Relaxed structures from a DFT study of one Kr atom in porous organosilicate glass (SiCOH) with two methyl groups to three Si (modelled as Si27C18O45H54)

They can include metastable forms, forms that only their symmetry keeps from distorting, and reference structures, such as a clean host or a free molecule. Many lattices were held, and may come from another functional. Learned potentials proposed many of the starting structures, and made any amorphous part.

A cell of the film with one added Kr (18 C, 54 H, 1 Kr, 45 O and 27 Si atoms), relaxed in r2SCAN+rVV10:
145
Lattice="13.1147 -0.3886 -0.0922 -0.3884 13.3201 0.3641 -0.1153 0.3827 12.5071" pbc="T T T"
O 9.884 -0.2 -0.031
C 11.562 3.201 0.031
O 3.148 1.027 0.172
H 11.417 9.849 0.316
C 10.489 10.429 0.281
Si 10.85 12.229 0.42
Si 8.383 -0.221 0.594
O 0.831 5.054 0.667
Si 2.041 11.062 0.685
O 8.008 1.271 1.121
H 11.483 2.889 1.078
Si 2.269 5.647 1.133
H 9.849 10.092 1.104
O 1.664 9.62 1.282
Kr 11.521 6.961 1.357
H 7.895 4.333 1.531
Si 3.122 0.366 1.639
H 6.236 3.711 1.588
H 3.428 3.571 1.715
O 11.613 12.551 1.828
O 1.962 7.053 1.869
O 2.466 12.088 1.867
C 7.179 3.772 2.139
O 8.001 12.07 2.224
O 4.552 0.602 2.335
C 3.142 4.481 2.253
H 4.492 8.768 2.29
Si 2.067 8.551 2.441
H 6.811 9.274 2.382
O 1.978 1.08 2.53
Si 7.822 2.092 2.51
H 4.051 4.929 2.667
H 2.49 4.181 3.081
H 6.999 4.338 3.059
C 3.754 8.894 3.089
O 12.646 10.547 3.177
O 9.246 2.158 3.288
C 7.242 9.587 3.337
Si 11.858 11.96 3.306
H 8.274 9.22 3.376
Si 5.582 0.214 3.518
O 6.795 1.278 3.491
H 3.843 9.919 3.466
Si 7.254 11.415 3.513
O 0.932 8.692 3.598
O 5.743 12.031 3.612
H 4.019 8.208 3.9
Si 1.235 1.096 3.963
H 6.678 9.105 4.141
O 10.473 11.697 4.081
O 0.691 2.579 4.314
H 11.115 6.071 4.273
Si 0.197 9.922 4.34
O -0.405 13.399 4.283
Si 9.847 2.026 4.795
O 11.283 2.778 4.787
O 8.018 11.849 4.883
O 4.866 0.293 4.956
H 2.718 6.17 4.995
H 9.764 6.976 4.99
O 2.254 0.65 5.125
O 10.094 0.469 5.178
C 10.699 6.452 5.21
O 12.167 8.917 5.205
O 1.295 10.768 5.18
Si 9.547 12.19 5.33
Si 12.788 2.745 5.384
H 8.525 3.85 5.779
O 0.07 4.674 5.789
H 10.471 5.584 5.837
Si 3.579 0.203 5.941
H 7.741 2.279 6.019
C 8.706 2.798 6.02
H 3.013 4.718 5.952
C 2.661 5.754 6.007
Si 11.886 7.563 6.064
H 2.477 8.403 6.257
O 0.211 7.221 6.412
Si 0.923 5.772 6.616
H 12.677 0.667 6.718
H 3.345 6.311 6.652
H 3.944 9.292 6.695
Si 1.961 10.741 6.663
H 9.892 10.241 6.783
O 2.995 11.984 6.789
C 12.91 1.719 6.913
C 2.882 9.165 6.926
C 10.001 11.325 6.884
H 9.117 2.749 7.033
H 3.897 2.329 7.146
H 11.046 11.524 7.144
C 3.839 1.269 7.413
H 0.804 2.155 7.431
O 11.27 8.039 7.491
H 12.217 2.08 7.68
O 0.722 10.929 7.708
H 9.374 11.664 7.715
H 4.771 1.001 7.921
H 2.787 8.788 7.95
H 3.018 1.14 8.127
O 0.882 5.418 8.208
H 4.742 10.213 8.888
H 4.653 7.28 9.027
Si 11.559 7.999 9.09
Si 0.482 10.783 9.299
O 12.292 6.592 9.44
H 4.412 5.6 9.526
O 12.539 9.223 9.509
H 2.625 3.575 9.626
Si 0.506 6.074 9.642
H 4.754 11.81 9.644
H 9.316 7.284 9.748
H 9.447 9.049 9.728
C 4.739 10.735 9.849
C 4.55 6.62 9.896
O -0.104 12.176 9.884
H 4.021 2.562 10.05
C 9.969 8.125 9.998
O 1.903 10.451 9.98
O 1.733 7.004 10.145
H 5.66 10.476 10.379
C 3.19 3.143 10.459
H 5.492 6.656 10.453
O 1.397 0.937 10.648
O 0.22 4.856 10.65
Si 3.263 10.278 10.843
Si 3.141 7.169 10.948
H 7.043 0.324 10.982
H 3.608 3.962 11.054
H 10.129 8.126 11.079
O 3.342 8.734 11.342
Si 0.026 13 11.27
Si 2.116 2.11 11.527
O 11.692 13.103 11.697
H 9.866 10.584 11.846
H 6.937 11.959 11.803
H 11.041 2.777 11.919
Si 0.074 4.318 12.184
O 3.16 11.255 12.15
C 6.667 12.947 12.19
O 0.971 2.966 12.285
O 3.08 6.3 12.319
H 10.821 4.471 12.401
O 0.635 12.025 12.415
H 5.651 12.884 12.594

A cell of the film with one added Kr (18 C, 54 H, 1 Kr, 45 O and 27 Si atoms), relaxed in r2SCAN+rVV10:
145
Lattice="13.1147 -0.3886 -0.0922 -0.3884 13.3201 0.3641 -0.1153 0.3827 12.5071" pbc="T T T"
O 9.855 -0.283 -0.03
C 11.544 3.217 0.024
O 3.127 1.032 0.183
C 10.515 10.368 0.349
H 11.448 9.798 0.419
Si 10.84 12.18 0.444
O 0.814 5.066 0.663
Si 2.042 11.05 0.686
Si 7.984 13.062 1
O 8.029 1.264 1.097
H 11.473 2.867 1.06
Si 2.255 5.646 1.137
H 9.862 10.048 1.169
O 1.682 9.608 1.292
H 7.949 4.333 1.48
Si 3.137 0.356 1.642
H 6.282 3.734 1.551
H 3.418 3.563 1.691
O 11.592 12.548 1.846
O 1.954 7.042 1.893
O 2.477 12.08 1.86
C 7.229 3.786 2.096
C 3.13 4.465 2.241
O 4.588 0.579 2.301
H 4.493 8.713 2.334
O 8.016 12.103 2.319
H 6.797 9.335 2.364
Si 7.851 2.1 2.479
Si 2.065 8.542 2.459
O 2.019 1.06 2.571
H 4.04 4.909 2.66
H 7.063 4.359 3.014
H 2.48 4.154 3.065
C 3.749 8.871 3.122
O 12.668 10.566 3.194
O 9.273 2.153 3.262
C 7.204 9.597 3.345
Si 11.859 11.968 3.325
H 8.223 9.2 3.406
Si 5.596 0.252 3.522
O 6.812 1.309 3.466
H 3.853 9.902 3.478
O 0.92 8.698 3.607
Si 7.257 11.418 3.585
O 5.756 12.056 3.705
Si 1.25 1.089 3.989
H 11.245 6.31 4.012
H 3.992 8.197 3.95
H 6.599 9.101 4.108
O 10.485 11.684 4.114
O 0.723 2.581 4.33
O -0.409 13.419 4.29
Si 0.231 9.95 4.357
Si 9.858 2.025 4.775
O 11.304 2.757 4.772
H 9.828 7.019 4.815
O 4.859 0.414 4.942
H 2.708 6.144 4.969
C 10.787 6.519 4.984
O 8.04 11.788 4.964
O 10.077 0.468 5.173
O 2.236 0.627 5.174
O 1.36 10.788 5.162
O 12.224 8.977 5.269
Si 12.801 2.734 5.39
Si 9.57 12.182 5.368
H 10.597 5.556 5.468
H 8.569 3.878 5.757
O 0.066 4.663 5.806
Si 3.6 0.223 5.947
H 3.014 4.707 5.945
H 7.745 2.325 5.98
C 8.722 2.819 5.99
C 2.661 5.744 5.988
Si 11.898 7.562 6.008
H 2.435 8.4 6.298
O 0.212 7.214 6.396
Si 0.928 5.769 6.612
H 3.351 6.311 6.618
Si 2.027 10.766 6.646
H 12.712 0.645 6.71
H 3.95 9.242 6.659
O 3.104 11.978 6.738
H 10.048 10.277 6.843
C 12.91 1.702 6.916
C 2.892 9.163 6.931
C 10.083 11.367 6.932
H 9.124 2.754 7.006
H 3.834 2.321 7.215
Kr 7.131 8.916 7.247
H 11.115 11.641 7.181
C 3.832 1.252 7.449
O 11.194 7.93 7.427
H 0.791 2.162 7.461
H 12.187 2.04 7.667
O 0.805 11.024 7.696
H 9.442 11.673 7.766
H 4.784 1.015 7.936
H 2.82 8.818 7.967
H 3.028 1.062 8.168
O 0.902 5.432 8.208
H 4.71 10.216 8.859
H 4.658 7.259 9.032
Si 11.534 7.979 9.017
O 12.507 9.235 9.346
Si 0.481 10.789 9.26
O 12.298 6.604 9.421
H 4.384 5.579 9.516
H 2.599 3.547 9.617
Si 0.509 6.085 9.638
H 4.635 11.835 9.558
H 9.298 7.296 9.74
H 9.452 9.06 9.699
C 4.682 10.769 9.801
C 4.541 6.593 9.895
O -0.113 12.157 9.893
C 9.969 8.131 9.963
O 1.854 10.389 10.001
H 3.998 2.546 10.059
O 1.729 7.017 10.156
H 5.621 10.585 10.331
C 3.161 3.127 10.457
H 5.483 6.606 10.453
O 0.211 4.867 10.644
O 1.368 0.921 10.671
Si 3.243 10.269 10.828
H 6.988 0.169 11.041
H 3.572 3.954 11.046
Si 3.143 7.166 10.95
H 10.159 8.141 11.04
O 3.374 8.73 11.331
Si 0.009 12.973 11.284
Si 2.088 2.104 11.536
O 11.668 13.054 11.71
H 11.007 2.82 11.888
H 9.91 10.493 11.912
H 6.85 11.835 11.978
O 3.146 11.25 12.132
Si 0.058 4.33 12.179
O 0.947 2.972 12.285
O 3.073 6.309 12.328
C 6.615 12.855 12.297
H 10.813 4.499 12.434
O 0.623 12.003 12.43
H 5.608 12.849 12.727

A cell of the film with one added Kr (18 C, 54 H, 1 Kr, 45 O and 27 Si atoms), relaxed in r2SCAN+rVV10:
145
Lattice="13.1147 -0.3886 -0.0922 -0.3884 13.3201 0.3641 -0.1153 0.3827 12.5071" pbc="T T T"
C 11.503 3.232 0.069
O 3.081 1.015 0.163
O 9.439 12.982 0.331
H 11.399 9.736 0.448
C 10.47 10.315 0.403
Si 10.811 12.126 0.452
O 0.808 5.025 0.683
Si 2.044 11.029 0.677
Si 7.965 13.039 1.01
O 8.055 1.254 1.096
H 11.441 2.879 1.104
Si 2.243 5.627 1.147
O 1.683 9.591 1.291
H 9.846 10.02 1.255
H 6.416 3.808 1.493
H 8.11 4.329 1.457
Si 3.125 0.344 1.624
H 3.426 3.557 1.715
O 2.482 12.065 1.846
O 11.572 12.52 1.843
O 1.92 7.023 1.896
C 7.353 3.82 2.06
O 4.583 0.588 2.262
C 3.139 4.466 2.256
H 4.485 8.661 2.267
O 7.982 12.088 2.335
Si 7.89 2.111 2.466
Si 2.064 8.522 2.455
O 2.015 1.039 2.569
H 6.678 9.322 2.588
H 4.051 4.922 2.656
H 7.192 4.406 2.97
H 2.501 4.163 3.093
C 3.767 8.83 3.078
O 12.657 10.551 3.201
O 9.299 2.109 3.275
Si 11.845 11.951 3.325
O 6.793 1.376 3.43
H 3.895 9.859 3.431
Si 5.58 0.317 3.506
H 8.195 9.244 3.498
C 7.173 9.639 3.509
O 0.941 8.701 3.62
Si 7.239 11.468 3.644
O 5.743 12.117 3.753
H 11.391 6.364 3.922
H 4.026 8.152 3.898
Si 1.234 1.084 3.979
O 10.473 11.675 4.12
O 0.7 2.577 4.298
O -0.42 13.406 4.281
H 6.643 9.19 4.354
Si 0.256 9.96 4.364
H 9.934 7.043 4.677
Si 9.888 2.027 4.79
O 11.307 2.812 4.79
O 4.829 0.536 4.912
C 10.884 6.536 4.877
O 8.042 11.899 4.993
H 2.79 6.128 5.059
O 1.393 10.822 5.133
O 10.175 0.484 5.204
O 2.206 0.64 5.183
H 10.671 5.556 5.315
O 12.282 8.994 5.314
Si 12.816 2.75 5.381
Si 9.592 12.205 5.387
H 8.548 3.851 5.75
O 0.127 4.667 5.795
Si 3.595 0.271 5.93
H 7.754 2.283 5.973
C 8.721 2.797 5.99
Si 11.938 7.55 5.987
H 3.082 4.718 6.081
C 2.711 5.75 6.085
H 2.433 8.426 6.302
O 0.248 7.21 6.414
Si 0.956 5.764 6.643
H 3.974 9.254 6.578
Si 2.075 10.807 6.611
H 12.704 0.663 6.706
H 3.367 6.344 6.726
O 3.16 12.012 6.679
H 9.947 10.264 6.846
C 12.927 1.716 6.906
C 2.928 9.197 6.896
C 10.084 11.347 6.934
H 9.116 2.745 7.01
H 11.144 11.526 7.146
H 3.772 2.345 7.247
H 0.814 2.157 7.437
O 11.168 7.858 7.387
C 3.806 1.271 7.454
H 12.22 2.071 7.664
O 0.871 11.085 7.676
H 9.502 11.707 7.788
H 4.768 1.053 7.929
H 2.895 8.879 7.942
H 3.013 1.038 8.173
O 0.875 5.413 8.235
H 4.765 10.172 8.878
Si 11.529 7.966 8.97
H 4.676 7.24 9.067
O 12.552 9.197 9.223
Si 0.506 10.777 9.218
H 4.208 5.567 9.4
O 12.253 6.585 9.426
H 4.603 11.813 9.51
H 2.51 3.531 9.605
Si 0.466 6.072 9.659
H 9.276 7.389 9.722
H 9.499 9.146 9.664
C 4.688 10.76 9.797
C 4.47 6.52 9.867
C 9.982 8.2 9.929
O -0.13 12.108 9.886
H 3.925 2.553 10.049
O 1.862 10.369 9.985
O 1.677 7.01 10.186
C 3.08 3.121 10.446
H 5.396 6.378 10.432
H 5.62 10.639 10.356
O 1.312 0.894 10.66
O 0.161 4.857 10.668
Si 3.248 10.247 10.815
Si 3.111 7.141 10.949
H 3.479 3.955 11.033
H 10.185 8.208 11.004
H 6.961 0.139 11.054
O 3.378 8.704 11.31
Si -0.019 12.925 11.276
Si 2.025 2.08 11.526
O 11.63 12.971 11.701
H 10.936 2.85 11.936
H 9.822 10.427 11.993
H 6.772 11.812 12.034
O 3.148 11.221 12.124
Si 0.017 4.31 12.2
O 0.875 2.931 12.283
O 3.054 6.297 12.336
Kr 6.904 8.557 12.298
C 6.572 12.848 12.326
O 0.623 11.976 12.422
H 10.793 4.53 12.493
H 5.567 12.886 12.76

A cell of the film with one added Kr (18 C, 54 H, 1 Kr, 45 O and 27 Si atoms), relaxed in r2SCAN+rVV10:
145
Lattice="13.1147 -0.3886 -0.0922 -0.3884 13.3201 0.3641 -0.1153 0.3827 12.5071" pbc="T T T"
O 3.117 1.017 0.181
C 10.508 10.364 0.328
O 9.447 13.028 0.328
H 11.441 9.798 0.417
Si 10.826 12.177 0.436
O 0.805 5.091 0.626
Si 2.03 11.054 0.682
H 11.441 2.914 0.98
Si 7.968 13.049 1.001
O 8.028 1.245 1.127
Si 2.241 5.659 1.134
H 9.837 10.04 1.132
O 1.66 9.609 1.278
H 6.292 3.716 1.52
H 7.959 4.318 1.483
Si 3.127 0.349 1.643
H 3.378 3.561 1.687
O 11.571 12.543 1.842
O 1.929 7.046 1.901
O 2.472 12.071 1.866
C 7.226 3.775 2.088
C 3.092 4.463 2.24
O 4.577 0.583 2.302
H 4.479 8.723 2.269
O 7.996 12.064 2.301
Si 2.056 8.551 2.45
Si 7.842 2.094 2.499
H 6.763 9.284 2.487
O 2.006 1.054 2.566
H 4.001 4.896 2.67
H 7.036 4.356 2.996
H 2.431 4.153 3.056
C 3.754 8.88 3.076
O 12.657 10.572 3.194
O 9.257 2.152 3.294
Si 11.842 11.97 3.322
C 7.207 9.597 3.436
H 3.868 9.91 3.431
Si 5.579 0.252 3.526
O 6.793 1.314 3.482
H 8.234 9.217 3.47
O 0.933 8.721 3.615
Si 7.247 11.426 3.598
O 5.743 12.059 3.702
H 4.017 8.204 3.896
Si 1.232 1.095 3.981
H 11.253 6.327 4.007
O 10.47 11.69 4.116
H 6.643 9.131 4.249
O 0.699 2.587 4.307
O -0.425 13.422 4.285
Si 0.231 9.967 4.362
Si 9.857 2.034 4.802
O 11.292 2.789 4.787
H 9.841 7.041 4.815
O 4.835 0.405 4.943
H 2.713 6.188 4.917
C 10.797 6.533 4.981
O 8.027 11.856 4.96
O 10.112 0.481 5.197
O 2.215 0.648 5.176
O 1.352 10.816 5.168
O 12.228 8.99 5.275
Si 12.799 2.757 5.378
Si 9.565 12.199 5.374
H 10.601 5.569 5.46
H 8.544 3.865 5.792
O 0.085 4.684 5.772
H 3.039 4.738 5.869
C 2.681 5.773 5.93
Si 3.577 0.246 5.953
H 7.755 2.297 6.035
C 8.722 2.81 6.029
Si 11.913 7.569 6.007
H 2.43 8.42 6.306
O 0.233 7.228 6.381
Si 0.955 5.784 6.575
H 3.374 6.335 6.561
H 3.948 9.278 6.615
H 12.714 0.681 6.725
Si 2.011 10.783 6.656
H 9.943 10.267 6.841
O 3.066 12.011 6.773
C 12.921 1.739 6.914
C 2.9 9.19 6.921
C 10.052 11.352 6.929
H 9.141 2.758 7.039
H 3.826 2.364 7.186
H 11.104 11.556 7.159
C 3.823 1.299 7.437
H 0.807 2.2 7.446
O 11.215 7.919 7.433
H 12.209 2.092 7.668
O 0.781 11.004 7.704
H 9.448 11.698 7.774
H 4.777 1.067 7.922
H 2.863 8.85 7.961
H 3.023 1.122 8.165
O 0.95 5.434 8.168
H 4.729 10.215 8.869
Si 11.551 7.957 9.023
H 4.768 7.229 9.087
Si 0.46 10.786 9.271
O 12.37 6.61 9.407
O 12.467 9.251 9.37
H 4.53 11.859 9.48
H 2.639 3.552 9.625
H 4.495 5.56 9.605
Si 0.574 6.081 9.605
H 9.356 7.159 9.744
H 9.417 8.929 9.719
C 4.647 10.813 9.78
O -0.116 12.167 9.894
C 4.629 6.584 9.963
C 9.982 8.026 9.973
O 1.827 10.371 10.015
H 4.021 2.534 10.085
O 1.808 6.995 10.118
H 5.586 10.722 10.332
C 3.184 3.122 10.472
Kr 7.464 3.488 10.62
O 0.273 4.856 10.604
H 5.551 6.62 10.551
O 1.353 0.939 10.665
Si 3.231 10.277 10.82
H 6.98 0.175 11.034
Si 3.192 7.168 10.958
H 10.175 8.036 11.05
H 3.596 3.943 11.07
O 3.4 8.74 11.318
Si -0.001 12.987 11.282
Si 2.089 2.107 11.537
O 11.655 13.062 11.707
H 11.026 2.833 11.807
H 9.926 10.491 11.879
H 6.808 11.841 11.987
Si 0.073 4.343 12.141
O 3.133 11.254 12.128
O 0.957 2.985 12.29
H 10.819 4.524 12.311
O 3.083 6.332 12.346
C 6.591 12.868 12.295
C 11.429 3.625 12.447
O 0.616 12.024 12.433
H 5.582 12.884 12.721

A cell of the film with one added Kr (18 C, 54 H, 1 Kr, 45 O and 27 Si atoms), relaxed in r2SCAN+rVV10:
145
Lattice="13.1147 -0.3886 -0.0922 -0.3884 13.3201 0.3641 -0.1153 0.3827 12.5071" pbc="T T T"
O 9.894 -0.181 -0.006
O 3.088 1.01 0.157
H 11.329 9.81 0.414
C 10.421 10.422 0.391
Si 10.838 12.216 0.452
Si 8.392 -0.142 0.613
O 0.776 5.015 0.636
Si 2.033 11.047 0.71
H 11.428 2.842 1.048
O 8.049 1.383 1.065
Si 2.202 5.619 1.124
O 1.646 9.613 1.315
H 9.804 10.142 1.252
H 6.342 3.871 1.518
Si 3.106 0.365 1.63
H 8.013 4.464 1.567
H 3.393 3.566 1.734
O 1.865 7.025 1.845
O 11.637 12.554 1.835
O 2.461 12.084 1.881
C 7.259 3.893 2.116
H 6.702 9.471 2.226
O 4.553 0.629 2.282
C 3.077 4.472 2.263
H 4.435 8.685 2.251
O 7.99 12.218 2.294
Si 2.017 8.507 2.445
O 1.979 1.069 2.547
Si 7.854 2.19 2.463
H 3.97 4.94 2.689
H 7.043 4.426 3.048
H 2.418 4.163 3.081
C 3.723 8.787 3.077
H 8.154 9.257 3.218
C 7.142 9.676 3.206
O 12.658 10.546 3.192
O 9.264 2.205 3.267
Si 11.864 11.956 3.314
O 6.79 1.388 3.41
Si 5.581 0.327 3.492
H 3.844 9.791 3.5
Si 7.229 11.482 3.532
O 0.887 8.66 3.607
O 5.738 12.129 3.688
H 3.998 8.053 3.841
Si 1.231 1.086 3.978
H 11.182 6.312 4.039
H 6.55 9.153 3.961
O 10.467 11.689 4.066
O 0.68 2.568 4.312
O -0.407 13.386 4.306
Si 0.219 9.926 4.354
Si 9.835 2.034 4.781
O 11.278 2.768 4.808
H 9.786 7.053 4.85
O 4.868 0.514 4.922
O 8.027 11.778 4.92
H 2.694 6.221 4.987
C 10.738 6.537 5.014
O 10.054 0.466 5.135
O 1.371 10.745 5.142
O 2.24 0.645 5.151
O 12.211 8.979 5.278
Si 9.553 12.179 5.326
Si 12.789 2.74 5.387
H 10.534 5.582 5.507
H 8.521 3.855 5.785
O 0.078 4.67 5.763
Si 3.613 0.245 5.913
H 3.043 4.778 5.943
H 7.72 2.289 5.997
C 8.69 2.797 6.008
C 2.654 5.801 5.997
Si 11.874 7.57 6.021
H 3.52 8.88 6.168
O 0.181 7.209 6.406
Si 0.914 5.77 6.599
H 3.316 6.383 6.642
Si 2.058 10.79 6.613
O 3.163 11.978 6.625
H 12.696 0.673 6.741
H 10.034 10.278 6.808
C 12.925 1.729 6.924
C 10.08 11.368 6.886
H 9.098 2.73 7.022
C 2.889 9.198 7.005
Kr 7.128 8.814 7.126
H 11.119 11.634 7.114
H 2.145 8.419 7.189
H 3.802 2.297 7.258
H 0.823 2.169 7.432
O 11.19 7.954 7.447
C 3.807 1.22 7.455
H 12.238 2.096 7.694
O 0.859 11.129 7.669
H 9.458 11.686 7.73
H 3.519 9.287 7.892
H 4.752 0.975 7.951
H 2.992 0.999 8.153
O 0.87 5.398 8.187
H 4.621 7.278 9.044
Si 11.603 7.996 9.02
H 4.986 10.111 9.08
Si 0.57 10.81 9.226
O 12.708 9.155 9.28
O 12.268 6.567 9.412
H 2.557 3.541 9.601
H 4.41 5.597 9.551
Si 0.475 6.039 9.623
H 9.355 7.493 9.831
H 9.631 9.24 9.753
H 4.894 11.739 9.76
C 4.526 6.622 9.917
O 1.988 10.513 9.934
O -0.136 12.102 9.9
C 10.09 8.282 10.018
C 4.853 10.673 10.007
H 3.963 2.553 10.051
O 1.7 6.959 10.146
C 3.118 3.124 10.444
H 5.463 6.679 10.48
O 1.353 0.893 10.629
O 0.165 4.815 10.619
H 5.704 10.445 10.656
Si 3.285 10.263 10.873
H 7.046 0.341 11.003
H 3.515 3.953 11.04
Si 3.098 7.147 10.956
H 10.316 8.293 11.088
Si 0.001 12.945 11.272
O 3.268 8.713 11.358
Si 2.05 2.079 11.508
O 11.661 13.031 11.695
H 10.937 2.806 11.879
H 6.929 11.991 11.877
H 9.748 10.559 11.988
Si 0.01 4.284 12.156
O 3.158 11.229 12.185
C 6.668 12.992 12.233
O 0.889 2.919 12.259
O 3.039 6.276 12.327
H 10.779 4.487 12.432
O 0.631 11.999 12.427
C 11.38 3.576 12.519
H 5.653 12.951 12.642

A cell of the film with one added Kr (18 C, 54 H, 1 Kr, 45 O and 27 Si atoms), relaxed in r2SCAN+rVV10:
145
Lattice="13.1147 -0.3886 -0.0922 -0.3884 13.3201 0.3641 -0.1153 0.3827 12.5071" pbc="T T T"
O 9.977 -0.19 0.044
C 11.413 3.057 0.032
O 3.066 0.973 0.115
H 11.33 9.762 0.416
Si 10.899 12.178 0.435
Si 8.415 -0.155 0.489
C 10.436 10.395 0.451
O 0.678 4.902 0.662
Si 1.998 11.021 0.744
O 8.077 1.332 1.048
H 11.347 2.695 1.063
Si 2.082 5.554 1.142
H 7.84 4.393 1.352
O 1.557 9.613 1.367
H 9.887 10.154 1.367
H 6.197 3.736 1.452
Si 3.089 0.364 1.603
O 1.705 6.998 1.764
O 11.803 12.52 1.756
H 3.261 3.547 1.911
O 2.41 12.085 1.896
C 7.146 3.834 1.988
H 4.37 8.547 2.047
O 7.813 12.064 2.034
O 4.549 0.628 2.227
Si 7.827 2.181 2.408
C 2.965 4.5 2.361
Si 1.966 8.442 2.415
O 1.992 1.106 2.525
H 6.658 9.29 2.488
H 3.871 4.997 2.725
H 6.966 4.424 2.892
C 3.724 8.648 2.927
O 9.223 2.309 3.226
H 2.318 4.274 3.214
O 12.703 10.48 3.171
Si 11.955 11.915 3.244
Si 5.565 0.317 3.444
O 6.792 1.358 3.368
H 8.198 9.282 3.362
H 3.901 9.641 3.358
C 7.17 9.662 3.378
Si 7.198 11.498 3.428
O 5.699 12.11 3.642
H 4.039 7.897 3.659
O 0.926 8.593 3.657
Si 1.222 1.114 3.943
O 10.506 11.694 3.912
O 0.565 2.564 4.209
H 11.168 6.253 4.205
H 6.669 9.246 4.258
O -0.328 13.315 4.279
Si 0.259 9.886 4.36
Si 9.853 2.101 4.711
O 8.073 12.03 4.69
O 11.229 2.959 4.77
O 4.849 0.519 4.87
O 10.252 0.545 4.947
H 9.805 7.08 4.99
O 2.238 0.788 5.15
O 1.417 10.723 5.12
Si 9.611 12.273 5.146
C 10.744 6.545 5.17
Si 12.756 2.827 5.303
H 2.872 6.302 5.275
O 12.244 8.976 5.294
O 0.166 4.731 5.636
H 10.517 5.625 5.717
Si 3.602 0.317 5.888
H 8.42 3.72 5.885
H 7.744 2.084 5.96
C 8.673 2.662 6.01
H 3.08 4.774 6.139
Si 11.92 7.602 6.105
H 3.723 8.99 6.129
C 2.706 5.799 6.233
O 0.227 7.23 6.477
Si 0.91 5.761 6.637
Si 2.108 10.787 6.588
O 3.103 12.062 6.621
H 12.574 0.787 6.682
H 9.816 10.351 6.67
C 10.028 11.423 6.72
C 12.867 1.829 6.852
H 11.098 11.531 6.933
H 9.102 2.535 7.01
H 3.3 6.308 6.996
C 3.059 9.258 6.957
H 2.369 8.427 7.126
Kr 6.323 10.959 7.109
H 3.913 2.36 7.232
H 0.774 2.217 7.34
C 3.866 1.284 7.424
O 11.284 8.05 7.532
H 12.219 2.244 7.631
H 9.472 11.849 7.561
O 0.891 10.995 7.655
H 4.801 0.986 7.91
H 3.669 9.391 7.854
H 3.048 1.098 8.13
O 0.682 5.272 8.178
H 4.536 7.245 9.098
Si 11.689 8.009 9.107
Si 0.682 10.745 9.234
O 12.212 6.514 9.47
O -0.204 9.429 9.492
H 5.207 9.644 9.51
H 2.498 3.537 9.588
Si 0.379 5.924 9.632
H 4.511 5.591 9.718
H 9.398 7.708 9.889
H 9.851 9.422 9.877
O 2.147 10.575 9.899
H 5.158 11.36 9.944
O -0.081 12.03 9.858
H 3.921 2.578 10.043
C 4.502 6.644 10.014
O 1.669 6.778 10.101
C 10.207 8.413 10.109
C 4.986 10.347 10.316
C 3.059 3.125 10.433
O 1.347 0.853 10.576
O 0.049 4.717 10.638
H 5.416 6.845 10.581
H 7.311 0.638 10.797
H 3.43 3.955 11.043
Si 2.996 7.056 10.993
Si 3.287 10.155 10.977
H 5.701 10.161 11.125
H 10.424 8.362 11.178
Si 0.015 12.891 11.22
O 3.023 8.62 11.439
Si 2.013 2.04 11.478
H 7.112 12.225 11.457
O 11.657 12.948 11.618
H 10.862 2.674 11.89
C 6.83 13.175 11.921
H 9.683 10.523 12.107
O 0.826 2.826 12.248
Si -0.08 4.174 12.172
H 5.777 13.109 12.217
O 2.936 6.156 12.346
O 3.152 11.141 12.271
O 0.641 11.968 12.394
H 10.689 4.347 12.461
